Relaxed structures from a DFT study of these cases:
- bulk wurtzite Al0.67Sc0.33N; ordered alloy with zigzag chains of the rarer cation, stress-free
- bulk fcc Al; stress-free
- a shorted capacitor of wurtzite Al0.67Sc0.33N (0001) between Al(111) electrodes; 8 cation planes thick, ordered alloy with zigzag chains of the rarer cation, fcc Al strained to fit the film, abrupt single-domain model

They can include metastable forms, forms that only their symmetry keeps from distorting, and reference structures, such as a clean host or a free molecule. Many lattices were held, and may come from another functional. Learned potentials proposed many of the starting structures, and made any amorphous part.

A periodic stack of film and electrode (36 Al, 24 N, 1 O and 8 Sc atoms), relaxed in r2SCAN+rVV10 with its third lattice vector free:
69
Lattice="5.6364 0 0 -2.8182 4.9051 0 0.3687 2.5316 32.2683" pbc="T T T"
Al 2.821 1.702 0
Al 0.001 3.239 0.013
N 2.885 1.805 1.865
N 0.066 3.141 1.876
N 2.649 4.926 1.944
Sc -0.918 4.926 2.332
Al 4.671 1.68 2.435
Al 1.855 3.265 2.433
N 4.602 1.787 4.321
N 1.785 3.155 4.32
N -0.817 4.924 4.514
Al 2.819 1.7 4.909
Al 0.001 3.243 4.907
Sc 2.74 4.923 4.855
N 2.896 1.802 6.796
N 0.078 3.14 6.795
N 2.663 4.924 7.012
Sc -0.88 4.923 7.304
Al 4.672 1.703 7.399
Al 1.853 3.239 7.4
N 4.593 1.801 9.278
N 1.775 3.14 9.279
N -0.809 4.923 9.478
Sc 2.736 4.924 9.783
Al 2.818 1.701 9.876
Al -0.002 3.24 9.876
N 2.895 1.804 11.752
N 0.075 3.136 11.752
N 2.656 4.923 11.973
Sc -0.875 4.923 12.251
Al 4.665 1.709 12.362
Al 1.846 3.231 12.358
N 4.582 1.819 14.244
N 1.763 3.12 14.236
N -0.789 4.923 14.415
Sc 2.743 4.918 14.664
Al 2.808 1.695 14.847
Al -0.003 3.25 14.847
N 2.875 1.799 16.747
N 0.056 3.147 16.746
N 2.645 4.928 16.774
Al 4.676 1.657 17.231
Al 1.857 3.291 17.321
Sc -0.947 4.925 17.252
O 4.665 1.668 19.097
Al 0.391 5.704 20.04
Al 1.834 3.296 20.062
Al 4.634 3.345 20.072
Al 3.299 5.74 20.073
Al 3.214 2.456 22.342
Al 1.818 4.929 22.338
Al 0.406 2.485 22.378
Al -0.993 4.925 22.43
Al 3.195 4.108 24.649
Al 0.4 4.141 24.761
Al 1.788 6.547 24.751
Al -0.995 6.564 24.768
Al 1.857 3.309 27.018
Al 4.579 3.365 27.002
Al 3.167 5.703 27.028
Al 0.356 5.771 27.464
Al 0.377 2.507 29.004
Al -0.987 4.667 29.73
Al 1.946 5.207 29.744
Al 2.822 2.591 29.865
N -0.703 4.406 31.613
N 2.098 5.606 31.618
N 2.471 2.544 31.829
Sc 5.94 2.549 31.96

A periodic stack of film and electrode (36 Al, 24 N, 1 O and 8 Sc atoms), relaxed in r2SCAN+rVV10 with its third lattice vector free:
69
Lattice="5.6364 0 0 -2.8182 4.9051 0 0.5261 2.7486 32.9516" pbc="T T T"
Al 2.829 1.776 0.011
Al 0.015 3.356 0.036
N 2.971 1.956 1.881
N 0.156 3.194 1.899
N 2.666 5.024 2.058
Sc -0.838 5.027 2.259
Al 4.722 1.799 2.495
Al 1.907 3.345 2.502
N 4.655 1.9 4.373
N 1.839 3.244 4.378
N -0.751 5.025 4.544
Sc 2.811 5.026 4.835
Al 2.874 1.791 4.941
Al 0.055 3.353 4.937
N 2.951 1.899 6.83
N 0.132 3.244 6.827
N 2.721 5.025 7.034
Sc -0.828 5.024 7.3
Al 4.729 1.801 7.402
Al 1.91 3.343 7.4
N 4.65 1.9 9.289
N 1.832 3.241 9.287
N -0.755 5.023 9.508
Sc 2.788 5.022 9.763
Al 2.874 1.804 9.866
Al 0.057 3.337 9.867
N 2.953 1.908 11.75
N 0.138 3.23 11.75
N 2.71 5.02 11.987
Sc -0.817 5.021 12.199
Al 4.721 1.808 12.341
Al 1.903 3.329 12.349
N 4.639 1.92 14.227
N 1.821 3.218 14.242
N -0.729 5.021 14.389
Sc 2.808 5.027 14.61
Al 2.871 1.782 14.813
Al 0.044 3.351 14.814
N 2.933 1.888 16.725
N 0.104 3.244 16.727
N 2.693 5.027 16.744
Al 1.912 3.385 17.199
Al 4.73 1.753 17.258
Sc -0.903 5.022 17.254
Al 3.329 5.878 19.939
Al 1.894 3.396 19.996
Al 4.694 3.388 19.952
Al 0.509 5.846 19.952
Al 0.5 2.595 22.292
Al 3.343 2.594 22.292
Al -0.9 5.066 22.302
Al 1.922 5.069 22.293
Al 0.515 4.243 24.65
Al 3.337 4.244 24.61
Al -0.898 6.724 24.676
Al 1.925 6.72 24.695
Al 1.96 3.443 26.989
Al 4.726 3.455 27.003
Al 0.517 5.849 26.988
Al 3.323 5.88 27.032
Al 0.564 2.773 29.155
Al 3.265 2.692 29.359
O 3.386 4.361 30.094
Al 2.173 5.664 30.432
Al -0.532 4.85 30.452
N -0.501 4.685 32.295
N 2.291 5.944 32.259
Sc 0.492 2.854 32.838
N 2.527 2.86 32.876
